Relaxed point defects in MgAl2GeN4 (I-42m)

Each is one defect in a periodic cell, named by the atoms that it adds and removes. Nearby atoms may have rearranged, and its site needn't be the most stable one. Unless it was free, the lattice is the bulk crystal's, which may come from another functional.

N in place of one Ge atom (Al20Ge9Mg10N41, charge -1), loosely relaxed in r2SCAN:
80
Lattice="-4.5014 0 8.7158 -9.0028 4.5014 0 -6.7521 -6.7521 -4.3579" pbc="T T T"
Mg -6.744 -6.729 -4.337
N -7.961 -5.518 -3.224
N -10.064 -3.449 -3.213
Al -11.263 -4.489 -2.165
Al -6.69 -4.501 -2.186
Al -9.008 -2.257 -2.173
Al -13.532 -2.171 -2.169
Al -11.266 0.006 -2.185
N -14.617 -1.081 -1.276
N -12.314 -3.284 -1.157
N -7.798 -3.292 -1.153
N -10.211 -5.685 -1.126
N -10.201 -1.182 -1.144
N -5.687 -1.202 -1.142
N -12.279 1.236 -1.137
N -7.826 1.19 -1.146
Mg -13.529 -0.023 -0.058
Mg -8.921 -4.569 -0.003
Mg -13.588 -4.414 -0.013
Ge -11.254 -2.25 -0.013
Ge -6.741 -2.257 -0.001
Mg -9.022 0.025 0.04
Mg -4.486 0.001 0.03
Ge -6.786 2.236 0.038
Ge -11.241 2.287 0.026
N -16.305 -2.783 0.575
N -10.189 -3.327 1.116
N -5.674 -3.296 1.146
N -14.942 -3.228 1.076
N -16.735 -1.431 1.08
N -12.298 -1.189 1.14
N -7.799 -1.196 1.146
N -3.243 -1.161 1.222
N -5.707 1.192 1.169
N -10.187 1.273 1.217
N -7.81 3.309 1.171
Al -11.27 -4.507 2.14
Al -9 -2.271 2.142
Al -13.588 -2.217 2.085
Al -15.711 -0.083 2.088
Al -18.022 -2.324 2.17
Al -4.483 -2.243 2.19
Al -11.256 0.02 2.179
Al -6.762 0.003 2.189
Al -2.173 0.063 2.276
Al -8.976 2.339 2.287
N -12.531 -3.451 3.115
N -7.937 -3.519 3.1
N -10.061 -5.563 3.168
N -14.552 -1.058 3.192
N -10.049 -1.059 3.17
N -5.56 -1.052 3.201
N -12.445 1.06 3.229
N -7.959 1.051 3.229
N -16.997 -3.482 3.257
N -9.956 3.571 3.441
Ge -13.533 -4.501 4.333
Ge -8.996 -4.508 4.318
Mg -15.76 -2.263 4.338
Mg -11.297 -2.252 4.283
Mg -6.765 -2.292 4.303
Ge -13.51 -0.003 4.351
Ge -9.016 -0.022 4.35
Ge -4.532 0.012 4.354
Mg -11.241 2.284 4.411
N -10.048 -3.392 5.407
N -16.911 -1.034 5.445
N -12.466 -1.068 5.492
N -7.942 -1.071 5.477
N -14.567 1.048 5.493
N -10.086 0.998 5.502
N -5.602 1.079 5.474
N -12.515 3.443 5.507
Al -9.003 -2.26 6.515
Al -11.274 -0.027 6.544
Al -6.772 0.006 6.516
Al -13.536 2.247 6.54
Al -9.099 2.245 6.522
N -7.843 1.206 7.536
N -5.706 -1.171 7.57

N in place of one Ge atom (Al20Ge9Mg10N41, charge -3), loosely relaxed in r2SCAN:
80
Lattice="-4.5014 0 8.7158 -9.0028 4.5014 0 -6.7521 -6.7521 -4.3579" pbc="T T T"
Mg -15.751 -2.238 -4.275
N -8.022 -5.515 -3.275
N -10.08 -3.457 -3.233
Al -6.738 -4.492 -2.288
Al -13.495 -2.238 -2.276
Al -11.251 -4.515 -2.169
Al -9.013 -2.285 -2.189
Al -11.284 -0.028 -2.19
N -14.577 -1.069 -1.585
N -12.318 -3.31 -1.166
N -7.8 -3.324 -1.163
N -10.21 -1.233 -1.171
N -5.705 -1.218 -1.16
N -12.343 1.162 -1.161
N -7.818 1.156 -1.162
N -10.192 -5.707 -1.146
Mg -8.823 -4.681 0.024
Mg -13.669 -4.338 0.013
Ge -11.249 -2.284 -0.009
Ge -6.741 -2.283 -0.006
Mg -13.744 -0.248 -0.03
Mg -9.016 -0.038 -0.023
Mg -4.505 -0.006 -0.036
Ge -11.295 2.225 -0.025
Ge -6.775 2.178 0.02
N -15.324 -1.817 0.875
N -10.153 -3.351 1.115
N -12.292 -1.219 1.133
N -7.791 -1.204 1.136
N -3.356 -1.205 1.087
N -10.212 1.157 1.071
N -7.792 3.232 1.118
N -5.694 -3.311 1.153
N -5.684 1.155 1.158
N -14.848 -3.165 1.348
N -16.661 -1.336 1.383
Al -11.265 0.021 2.134
Al -11.256 -4.5 2.16
Al -17.997 -2.3 2.228
Al -8.984 -2.269 2.162
Al -4.489 -2.257 2.163
Al -13.559 -2.156 2.193
Al -15.662 -0.043 2.236
Al -6.753 -0.007 2.196
Al -2.223 -0.04 2.163
Al -9.064 2.284 2.174
N -10.153 3.369 3.061
N -10.065 -5.559 3.199
N -12.462 -3.428 3.163
N -7.924 -3.435 3.194
N -5.548 -1.06 3.219
N -10.05 -1.031 3.155
N -12.443 1.059 3.224
N -7.96 1.056 3.203
N -17.009 -3.528 3.251
N -14.485 -1.004 3.343
Ge -13.535 -4.481 4.297
Ge -8.99 -4.497 4.343
Mg -15.738 -2.281 4.267
Mg -11.275 -2.208 4.282
Ge -9.013 0.004 4.34
Mg -11.205 2.33 4.32
Mg -6.749 -2.257 4.37
Ge -13.47 0.042 4.425
Ge -4.506 0.019 4.359
N -10.063 -3.35 5.376
N -16.862 -1.065 5.385
N -12.44 -1.07 5.528
N -7.956 -1.048 5.502
N -10.084 1.029 5.497
N -5.596 1.093 5.473
N -12.477 3.456 5.529
N -14.553 1.074 5.555
Al -9.019 -2.283 6.514
Al -11.253 -0.026 6.534
Al -6.759 0.014 6.521
Al -9.074 2.262 6.533
Al -13.512 2.267 6.568
N -7.837 1.209 7.51
N -5.713 -1.178 7.577

N in place of one Ge atom (Al20Ge9Mg10N41, charge -5), loosely relaxed in r2SCAN:
80
Lattice="-4.5014 0 8.7158 -9.0028 4.5014 0 -6.7521 -6.7521 -4.3579" pbc="T T T"
N -10.109 -3.396 -3.268
N -8.035 -5.493 -3.201
Al -6.727 -4.522 -2.202
Al -11.321 -4.429 -2.211
Al -9.021 -2.29 -2.186
Al -13.537 -2.206 -2.202
Al -11.275 -0.029 -2.18
N -14.604 -1.083 -1.359
N -10.366 -5.578 -1.188
N -12.335 -3.255 -1.167
N -7.812 -3.322 -1.157
N -10.208 -1.234 -1.164
N -7.802 1.153 -1.163
N -5.706 -1.213 -1.145
N -12.302 1.19 -1.131
Mg -8.741 -4.885 -0.055
Mg -13.564 -4.412 0.015
Ge -11.256 -2.28 0.019
Ge -6.752 -2.3 -0.004
Mg -13.598 -0.106 -0.014
Mg -8.985 -0.069 -0.046
Mg -4.499 -0.019 -0.001
Ge -11.255 2.237 0.049
Ge -6.717 2.208 -0.046
Mg -9.052 4.478 0.184
N -7.784 -1.22 1.141
N -3.354 -1.212 1.145
N -10.154 1.114 1.069
N -5.698 1.161 1.128
N -7.716 3.234 1.094
N -10.189 -3.323 1.15
N -5.679 -3.288 1.175
N -12.278 -1.18 1.167
N -14.585 -3.376 1.304
N -16.949 -0.986 1.617
Al -8.89 2.165 2.115
Al -11.248 -4.51 2.206
Al -13.52 -2.258 2.166
Al -8.991 -2.277 2.181
Al -4.477 -2.251 2.208
Al -18.019 -2.233 2.218
Al -11.229 0.031 2.179
Al -6.701 -0.045 2.184
Al -2.309 0.032 2.226
Al -15.755 0.067 2.274
N -9.996 3.253 2.829
N -16.964 -3.513 3.181
N -5.529 -1.074 3.24
N -14.469 -0.973 3.236
N -10.034 -1.025 3.201
N -7.874 0.984 3.203
N -10.164 -5.569 3.338
N -12.412 -3.42 3.251
N -7.931 -3.301 3.334
N -12.403 1.091 3.252
N -10.543 4.193 3.82
Mg -15.769 -2.209 4.185
Ge -13.523 -4.47 4.337
Ge -9.007 -4.482 4.342
Mg -11.24 -2.22 4.346
Ge -13.459 0.034 4.395
Ge -8.978 0.014 4.362
Ge -4.462 0.031 4.365
Mg -11.167 2.414 4.355
Mg -6.717 -2.196 4.452
N -16.895 -1.047 5.42
N -10.048 -3.374 5.469
N -12.437 -1.056 5.535
N -10.047 1.051 5.499
N -5.56 1.061 5.518
N -7.942 -1.017 5.565
N -14.541 1.053 5.563
N -12.538 3.454 5.608
Al -8.997 -2.268 6.546
Al -11.229 -0.003 6.525
Al -8.954 2.297 6.494
Al -6.733 0.038 6.581
Al -13.521 2.261 6.602
N -5.715 -1.194 7.63
N -7.819 1.171 7.609

N in place of one Ge atom (Al20Ge9Mg10N41, charge +2, atomic moments summing to 0.7 μB), loosely relaxed in r2SCAN:
80
Lattice="-4.5014 0 8.7158 -9.0028 4.5014 0 -6.7521 -6.7521 -4.3579" pbc="T T T"
N -7.964 -5.531 -3.219
N -10.074 -3.458 -3.202
Al -11.28 -4.493 -2.164
Al -6.77 -4.435 -2.235
Al -13.472 -2.251 -2.217
Al -9.023 -2.251 -2.165
Al -11.259 0.013 -2.171
N -14.562 -1.027 -1.369
N -7.825 1.195 -1.152
N -10.233 -5.677 -1.112
N -12.333 -3.296 -1.135
N -7.811 -3.303 -1.139
N -10.216 -1.188 -1.135
N -5.692 -1.204 -1.141
N -12.283 1.233 -1.125
Mg -8.983 -4.527 -0.005
Ge -11.256 -2.256 -0.005
Ge -6.755 -2.246 -0.001
Mg -13.488 0.019 -0.011
Mg -9.024 0.014 0.033
Mg -4.495 -0.014 0.033
Ge -6.786 2.22 0.02
Ge -11.234 2.285 0.031
N -16.054 -2.54 0.356
N -15 -3.171 0.998
N -16.671 -1.478 0.993
N -10.204 -3.323 1.131
N -5.694 -3.31 1.136
N -12.318 -1.204 1.139
N -7.807 -1.201 1.146
N -3.235 -1.168 1.243
N -5.713 1.198 1.158
N -10.191 1.273 1.24
N -7.82 3.311 1.164
Al -11.277 -4.506 2.141
Al -9.006 -2.267 2.147
Al -18.083 -2.337 2.21
Al -4.501 -2.253 2.192
Al -13.543 -2.189 2.158
Al -15.685 -0.033 2.156
Al -11.258 -0.001 2.185
Al -6.759 -0.015 2.181
Al -2.262 0.119 2.232
Al -8.914 2.248 2.238
N -12.536 -3.46 3.13
N -7.946 -3.525 3.112
N -10.049 -5.557 3.162
N -16.987 -3.464 3.22
N -14.569 -1.069 3.214
N -10.055 -1.068 3.18
N -5.563 -1.061 3.2
N -12.471 1.031 3.209
N -7.946 1.03 3.24
N -9.827 3.693 3.568
Ge -13.548 -4.493 4.34
Ge -8.996 -4.506 4.326
Mg -11.288 -2.252 4.301
Mg -6.772 -2.284 4.316
Ge -9.015 -0.041 4.35
Mg -11.26 -6.734 4.358
Mg -15.764 -2.262 4.366
Ge -13.518 -0.011 4.375
Ge -4.549 0.002 4.352
Mg -11.317 2.199 4.385
Mg -6.801 2.273 4.351
N -10.047 -3.421 5.441
N -12.468 -1.076 5.501
N -7.953 -1.073 5.486
N -16.939 -1.033 5.479
N -14.572 1.048 5.495
N -10.088 1.023 5.48
N -5.594 1.059 5.492
N -12.484 3.438 5.481
Al -9 -2.252 6.529
Al -11.279 -0.033 6.545
Al -6.77 -0.013 6.517
Al -13.54 2.24 6.537
Al -9.115 2.175 6.572
N -7.837 1.209 7.532
N -5.705 -1.181 7.57

N in place of one Ge atom (Al20Ge9Mg10N41, charge -2, atomic moments summing to 0.7 μB), loosely relaxed in r2SCAN:
80
Lattice="-4.5014 0 8.7158 -9.0028 4.5014 0 -6.7521 -6.7521 -4.3579" pbc="T T T"
Mg -15.759 -2.252 -4.316
N -7.998 -5.53 -3.267
N -10.068 -3.461 -3.227
Al -11.251 -4.516 -2.171
Al -6.734 -4.524 -2.241
Al -9.005 -2.284 -2.185
Al -13.525 -2.235 -2.229
Al -11.279 -0.023 -2.184
N -14.622 -1.115 -1.415
N -12.317 -3.309 -1.165
N -7.796 -3.324 -1.16
N -10.206 -1.23 -1.171
N -5.707 -1.216 -1.168
N -12.336 1.17 -1.16
N -7.809 1.173 -1.165
N -10.192 -5.707 -1.15
Mg -8.85 -4.651 0.005
Mg -13.645 -4.359 -0.003
Ge -11.245 -2.283 -0.015
Ge -6.741 -2.276 -0.01
Mg -13.646 -0.154 -0.023
Mg -9.009 -0.027 -0.027
Mg -4.507 0.003 -0.043
Ge -11.286 2.232 -0.021
Ge -6.776 2.203 0.02
N -15.333 -1.824 0.904
N -10.154 -3.35 1.112
N -12.283 -1.219 1.137
N -7.792 -1.205 1.134
N -3.354 -1.199 1.082
N -10.209 1.158 1.075
N -7.799 3.257 1.122
N -5.692 -3.305 1.153
N -5.69 1.168 1.15
N -14.862 -3.141 1.286
N -16.647 -1.353 1.31
Al -11.255 -4.505 2.148
Al -11.255 0.017 2.143
Al -18.005 -2.319 2.209
Al -8.988 -2.265 2.156
Al -13.513 -2.174 2.2
Al -4.487 -2.246 2.162
Al -15.673 -0.01 2.224
Al -6.755 -0.001 2.188
Al -2.22 -0.047 2.168
Al -9.068 2.288 2.176
N -10.151 3.369 3.077
N -10.05 -5.563 3.176
N -16.991 -3.501 3.247
N -12.462 -3.439 3.166
N -7.932 -3.45 3.189
N -5.553 -1.057 3.212
N -10.05 -1.045 3.167
N -12.455 1.048 3.213
N -7.962 1.059 3.203
N -14.509 -1.024 3.307
Ge -13.524 -4.493 4.315
Ge -8.995 -4.504 4.338
Mg -15.747 -2.272 4.325
Mg -11.265 -2.23 4.306
Ge -9.013 0.004 4.337
Ge -4.51 0.019 4.35
Mg -11.219 2.315 4.309
Mg -6.751 -2.255 4.363
Ge -13.479 0.028 4.407
N -10.063 -3.4 5.411
N -16.906 -1.061 5.427
N -12.444 -1.07 5.518
N -7.964 -1.053 5.496
N -10.082 1.036 5.491
N -14.558 1.062 5.538
N -5.598 1.091 5.469
N -12.479 3.453 5.515
Al -9.018 -2.282 6.516
Al -11.256 -0.019 6.527
Al -6.766 0.012 6.512
Al -9.087 2.261 6.528
Al -13.516 2.26 6.554
N -7.833 1.229 7.501
N -5.72 -1.184 7.56

N in place of one Ge atom (Al20Ge9Mg10N41, charge -4, atomic moments summing to 0.7 μB), loosely relaxed in r2SCAN:
80
Lattice="-4.5014 0 8.7158 -9.0028 4.5014 0 -6.7521 -6.7521 -4.3579" pbc="T T T"
Mg -15.779 -2.258 -4.213
N -8.006 -5.494 -3.2
N -10.096 -3.415 -3.249
Al -11.305 -4.458 -2.201
Al -6.715 -4.515 -2.188
Al -9.019 -2.276 -2.188
Al -13.522 -2.206 -2.198
Al -11.272 -0.021 -2.181
N -14.613 -1.108 -1.351
N -10.334 -5.642 -1.181
N -12.32 -3.275 -1.167
N -7.813 -3.308 -1.161
N -10.211 -1.224 -1.161
N -7.804 1.169 -1.162
N -5.704 -1.21 -1.139
N -12.305 1.193 -1.129
Mg -8.853 -4.73 -0.022
Mg -13.564 -4.411 0.021
Ge -11.264 -2.27 0.012
Ge -6.752 -2.294 0
Mg -13.604 -0.108 -0.016
Mg -8.993 -0.055 -0.041
Mg -4.499 -0.02 0.01
Ge -11.258 2.244 0.034
Ge -6.724 2.22 -0.034
N -10.193 -3.319 1.139
N -7.793 -1.215 1.141
N -10.171 1.132 1.088
N -5.701 1.166 1.134
N -7.737 3.241 1.117
N -5.678 -3.286 1.173
N -12.285 -1.184 1.165
N -3.329 -1.2 1.161
N -14.596 -3.382 1.302
N -16.93 -1.001 1.498
Al -8.901 2.144 2.103
Al -11.248 -4.501 2.208
Al -13.528 -2.264 2.163
Al -8.995 -2.275 2.181
Al -4.48 -2.253 2.202
Al -17.997 -2.215 2.192
Al -15.765 0.046 2.244
Al -11.241 0.018 2.179
Al -6.715 -0.041 2.18
Al -2.269 0.064 2.21
N -10.036 3.243 2.86
N -16.972 -3.499 3.187
N -5.539 -1.071 3.234
N -14.484 -0.981 3.231
N -10.037 -1.029 3.201
N -7.887 0.994 3.207
N -10.137 -5.562 3.311
N -12.412 -3.421 3.253
N -7.937 -3.33 3.31
N -12.403 1.091 3.253
N -10.426 4.148 3.845
Mg -15.758 -2.224 4.217
Ge -13.513 -4.473 4.341
Ge -9.006 -4.481 4.352
Mg -11.242 -2.221 4.354
Mg -6.728 -2.213 4.432
Ge -13.472 0.031 4.388
Ge -8.98 0.005 4.367
Ge -4.511 0.031 4.38
Mg -11.171 2.358 4.408
N -16.893 -1.048 5.427
N -10.045 -3.376 5.475
N -12.442 -1.049 5.532
N -10.038 1.04 5.514
N -5.569 1.07 5.524
N -7.938 -1.023 5.558
N -14.543 1.059 5.555
N -12.522 3.46 5.565
Al -8.998 -2.262 6.549
Al -11.234 -0.005 6.534
Al -8.95 2.292 6.511
Al -6.741 0.035 6.582
Al -13.515 2.266 6.581
N -5.704 -1.191 7.62
N -7.815 1.167 7.622

Mg in place of one N atom (Al20Ge10Mg11N39, charge +1), relaxed in r2SCAN:
80
Lattice="-4.5014 0 8.7158 -9.0028 4.5014 0 -6.7521 -6.7521 -4.3579" pbc="T T T"
N -7.907 -5.567 -3.154
N -10.039 -3.46 -3.207
Al -6.732 -4.169 -2.362
Al -13.18 -2.246 -2.381
Al -11.226 -4.518 -2.167
Al -9.021 -2.219 -2.19
Al -11.215 0.038 -2.2
Mg -15.535 -2.025 -1.961
N -12.267 -3.296 -1.154
N -7.806 -3.255 -1.152
N -10.206 -1.184 -1.161
N -12.328 1.178 -1.168
N -10.203 -5.701 -1.118
N -5.693 -1.192 -1.146
N -7.816 1.196 -1.128
Mg -13.623 -0.127 -0.118
Mg -13.519 -4.467 0.026
Mg -8.955 -4.523 0.026
Ge -11.222 -2.237 0.006
Ge -6.735 -2.228 0.012
Mg -9.004 -0.012 0.002
Mg -4.521 -0.025 0.046
Ge -11.28 2.231 -0.016
Ge -6.772 2.219 0.03
Ge -15.617 -2.174 0.397
N -10.178 -3.288 1.149
N -5.696 -3.325 1.114
N -12.318 -1.213 1.12
N -3.316 -1.227 1.148
N -10.213 1.194 1.119
N -7.783 -1.179 1.15
N -5.71 1.208 1.184
N -7.819 3.349 1.193
N -16.88 -1.185 1.345
N -14.673 -3.435 1.389
Al -11.278 0.019 2.145
Al -11.231 -4.48 2.183
Al -13.454 -2.262 2.219
Al -4.505 -2.278 2.175
Al -8.985 -2.219 2.175
Al -15.74 0.037 2.216
Al -6.744 -0.003 2.207
Al -2.344 -0.04 2.214
Al -9.034 2.157 2.205
Al -18.044 -2.266 2.257
N -10.06 -5.517 3.243
N -7.924 -3.388 3.201
N -5.532 -1.051 3.213
N -14.491 -1.017 3.186
N -10.041 -0.99 3.158
N -12.431 1.071 3.214
N -7.938 1.054 3.231
N -10.043 3.451 3.218
N -16.984 -3.484 3.268
N -12.413 -3.461 3.261
Mg -15.659 -2.267 4.241
Ge -8.966 -4.448 4.321
Mg -11.243 -2.143 4.281
Ge -13.495 -4.517 4.371
Mg -6.737 -2.222 4.373
Ge -13.481 0.027 4.358
Ge -9.007 0.009 4.367
Ge -4.506 0 4.389
Mg -11.236 2.272 4.39
N -9.983 -3.274 5.377
N -16.791 -0.991 5.356
N -12.449 -1.041 5.509
N -7.93 -1.012 5.504
N -10.062 1.039 5.531
N -14.527 1.076 5.498
N -5.544 1.072 5.527
N -12.456 3.457 5.542
Al -8.965 -2.197 6.531
Al -6.753 0.014 6.54
Al -13.502 2.243 6.539
Al -11.26 -0.005 6.55
Al -9.027 2.161 6.64
N -5.727 -1.226 7.547
N -7.79 1.138 7.65
Mg -4.528 -0.001 8.568

Mg in place of one N atom (Al20Ge10Mg11N39, charge +3), loosely relaxed in r2SCAN:
80
Lattice="-4.5014 0 8.7158 -9.0028 4.5014 0 -6.7521 -6.7521 -4.3579" pbc="T T T"
N -8.041 -5.599 -3.282
N -10.074 -3.462 -3.23
N -12.529 -1.093 -3.11
Al -7.157 -4.311 -2.38
Al -13.26 -2.68 -2.401
Al -11.197 -4.589 -2.189
Al -9.072 -2.205 -2.21
Al -11.183 0.002 -2.165
Mg -13.77 -0.296 -1.588
N -5.753 -1.202 -1.161
N -10.186 -5.748 -1.141
N -12.233 -3.407 -1.11
N -7.909 -3.248 -1.131
N -10.226 -1.203 -1.137
N -12.383 1.124 -1.091
Ge -15.677 -2.17 -0.064
Ge -6.751 2.17 -0.083
Mg -9.026 -4.53 0.021
Ge -11.216 -2.292 0.02
Ge -6.806 -2.216 0.005
Mg -9.007 -0.007 0.004
Mg -4.53 -0.004 -0.028
Ge -11.239 2.258 0.026
Mg -9.023 4.462 -0.021
Mg -13.139 0.374 0.776
N -14.7 -3.287 1.121
N -16.8 -1.205 1.128
N -3.339 -1.218 1.14
N -5.711 1.191 1.139
N -7.829 3.216 1.084
N -10.189 -3.33 1.175
N -5.793 -3.223 1.203
N -12.223 -1.274 1.208
N -7.836 -1.192 1.17
N -10.216 1.174 1.162
Al -18.002 -2.281 2.138
Al -11.263 -4.52 2.182
Al -13.501 -2.287 2.171
Al -8.995 -2.279 2.196
Al -15.797 -0.01 2.172
Al -6.784 0.015 2.189
Al -2.264 -0.035 2.179
Al -9.007 2.231 2.191
Al -4.575 -2.124 2.25
Al -11.133 -0.06 2.259
N -12.484 1.033 3.096
N -10.068 -5.598 3.201
N -16.965 -3.46 3.197
N -12.457 -3.476 3.226
N -14.557 -1.046 3.163
N -7.965 1.053 3.225
N -10.007 3.487 3.175
N -7.975 -3.489 3.259
N -10.004 -1.102 3.273
N -5.607 -1.001 3.261
Ge -9.043 -4.558 4.316
Ge -13.588 -4.519 4.276
Mg -15.732 -2.259 4.29
Mg -11.265 -2.253 4.341
Ge -13.515 -0.006 4.311
Mg -11.248 2.266 4.304
Mg -6.779 -2.254 4.367
Ge -8.986 0.001 4.385
Ge -4.512 0.009 4.389
Mg -6.758 2.218 4.394
N -12.478 -1.062 5.465
N -7.964 -1.075 5.532
N -14.566 1.034 5.479
N -10.087 1.047 5.472
N -5.557 1.034 5.541
N -12.461 3.423 5.487
N -10.087 -3.562 5.618
Al -11.283 -0.008 6.492
Al -6.763 -0.018 6.537
Al -13.509 2.232 6.511
Al -9.033 2.26 6.477
Al -9.027 -2.185 6.568
N -12.333 1.159 7.527
N -7.859 1.182 7.508
N -5.731 -1.249 7.556

Mg in place of one N atom (Al20Ge10Mg11N39, charge +5), loosely relaxed in r2SCAN:
80
Lattice="-4.5014 0 8.7158 -9.0028 4.5014 0 -6.7521 -6.7521 -4.3579" pbc="T T T"
N -7.861 -5.538 -3.203
N -10 -3.468 -3.182
N -12.57 -1.126 -3.119
Mg -14.855 -1.361 -2.613
Al -7.303 -3.878 -2.525
Al -12.911 -2.849 -2.521
Al -11.089 -4.625 -2.11
Al -9.119 -2.1 -2.13
Al -11.303 0.016 -2.137
N -7.83 1.166 -1.154
N -10.103 -5.764 -1.072
N -5.717 -1.193 -1.133
N -10.28 -1.141 -1.095
N -12.347 1.204 -1.133
N -12.138 -3.448 -1.041
N -7.953 -3.151 -1.046
Ge -6.76 2.187 -0.078
Ge -6.77 -2.179 0.046
Mg -9.019 0.012 0.049
Mg -4.52 -0.017 0.04
Ge -11.264 2.252 0.013
Mg -9.007 -4.481 0.069
Ge -11.211 -2.254 0.068
Mg -13.371 0.157 0.196
Ge -15.933 -2.455 0.323
N -7.805 3.381 1.137
N -14.658 -3.342 1.228
N -10.177 -3.283 1.222
N -5.733 -3.272 1.16
N -16.815 -1.179 1.229
N -12.299 -1.212 1.167
N -3.269 -1.177 1.181
N -7.786 -1.146 1.199
N -10.192 1.251 1.178
N -5.698 1.296 1.19
Al -11.243 -4.496 2.184
Al -18.05 -2.283 2.236
Al -13.467 -2.228 2.215
Al -8.972 -2.212 2.203
Al -4.502 -2.208 2.215
Al -15.728 0.042 2.222
Al -11.227 0.035 2.193
Al -6.745 0.034 2.231
Al -2.221 0.013 2.19
Al -8.947 2.236 2.186
N -10.06 -5.559 3.241
N -16.938 -3.452 3.239
N -12.434 -3.451 3.239
N -14.529 -1.03 3.187
N -10.02 -1 3.19
N -5.541 -1.019 3.237
N -12.458 1.058 3.201
N -7.93 1.092 3.245
N -9.896 3.569 3.193
N -7.941 -3.441 3.251
Mg -11.218 -2.151 4.245
Ge -13.537 -4.512 4.278
Ge -8.991 -4.494 4.311
Mg -15.652 -2.241 4.269
Mg -6.742 -2.231 4.383
Ge -13.496 0.003 4.352
Ge -8.995 0.024 4.362
Ge -4.484 -0.021 4.407
Mg -11.278 2.226 4.358
Mg -6.71 2.209 4.412
N -12.45 -1.087 5.504
N -8.001 -1.071 5.498
N -14.587 0.989 5.497
N -10.065 1.063 5.506
N -12.441 3.417 5.544
N -10.1 -3.558 5.589
N -5.53 1.021 5.566
Al -6.786 -0.052 6.501
Al -11.253 -0.018 6.531
Al -13.536 2.183 6.505
Al -9.024 -2.238 6.576
Al -9.023 2.171 6.588
N -5.772 -1.291 7.489
N -7.808 1.146 7.582
Mg -4.606 -0.089 8.45

Mg in place of one N atom (Al20Ge10Mg11N39, charge -1), relaxed in r2SCAN:
80
Lattice="-4.5014 0 8.7158 -9.0028 4.5014 0 -6.7521 -6.7521 -4.3579" pbc="T T T"
N -10.036 -3.471 -3.261
N -7.915 -5.574 -3.191
Al -11.164 -4.574 -2.203
Al -6.774 -4.138 -2.158
Al -13.127 -2.261 -2.188
Al -9.091 -2.177 -2.229
Al -11.275 0.026 -2.216
Mg -15.442 -1.958 -1.964
N -10.253 -1.152 -1.172
N -5.719 -1.196 -1.156
N -12.357 1.177 -1.179
N -7.829 1.167 -1.153
N -10.163 -5.753 -1.134
N -12.111 -3.428 -1.14
N -7.958 -3.115 -1.138
Mg -13.745 -0.229 -0.246
Mg -8.927 -4.537 0.005
Mg -13.526 -4.422 -0.003
Ge -11.219 -2.256 0.005
Ge -6.771 -2.236 0.011
Mg -9.019 -0.025 -0.005
Mg -4.52 -0.043 0.017
Ge -11.297 2.209 -0.032
Ge -6.787 2.208 0.024
Ge -15.602 -2.106 0.349
N -5.722 -3.319 1.127
N -12.32 -1.219 1.116
N -3.314 -1.234 1.138
N -10.218 1.193 1.119
N -10.164 -3.299 1.159
N -7.798 -1.17 1.172
N -5.698 1.181 1.162
N -7.816 3.312 1.158
N -14.704 -3.429 1.375
N -16.908 -1.199 1.374
Al -11.294 0.011 2.131
Al -11.235 -4.491 2.167
Al -13.48 -2.261 2.185
Al -4.518 -2.28 2.157
Al -8.994 -2.233 2.186
Al -15.766 0.027 2.215
Al -6.744 0 2.203
Al -2.287 -0.049 2.188
Al -9.011 2.18 2.188
Al -18.06 -2.284 2.259
N -10.092 -5.543 3.236
N -17.003 -3.519 3.239
N -12.428 -3.466 3.211
N -7.952 -3.406 3.224
N -5.541 -1.056 3.21
N -14.505 -1.023 3.177
N -10.06 -0.996 3.158
N -12.438 1.081 3.201
N -7.938 1.051 3.228
N -10.002 3.466 3.198
Mg -15.698 -2.291 4.21
Ge -13.474 -4.537 4.337
Ge -9.008 -4.484 4.345
Mg -11.272 -2.179 4.269
Ge -13.501 0.032 4.332
Mg -6.757 -2.233 4.363
Ge -9.017 0.004 4.353
Ge -4.502 -0.006 4.372
Mg -11.219 2.29 4.36
N -16.806 -1.039 5.335
N -10.048 -3.305 5.376
N -12.473 -1.035 5.472
N -7.957 -1.032 5.497
N -10.079 1.029 5.51
N -14.554 1.066 5.486
N -5.555 1.059 5.506
N -12.467 3.437 5.53
Al -9.014 -2.234 6.521
Al -11.28 -0.018 6.528
Al -6.764 -0.001 6.519
Al -13.514 2.222 6.526
Al -9.037 2.157 6.613
N -5.739 -1.244 7.529
N -7.803 1.124 7.616
Mg -4.542 -0.028 8.576
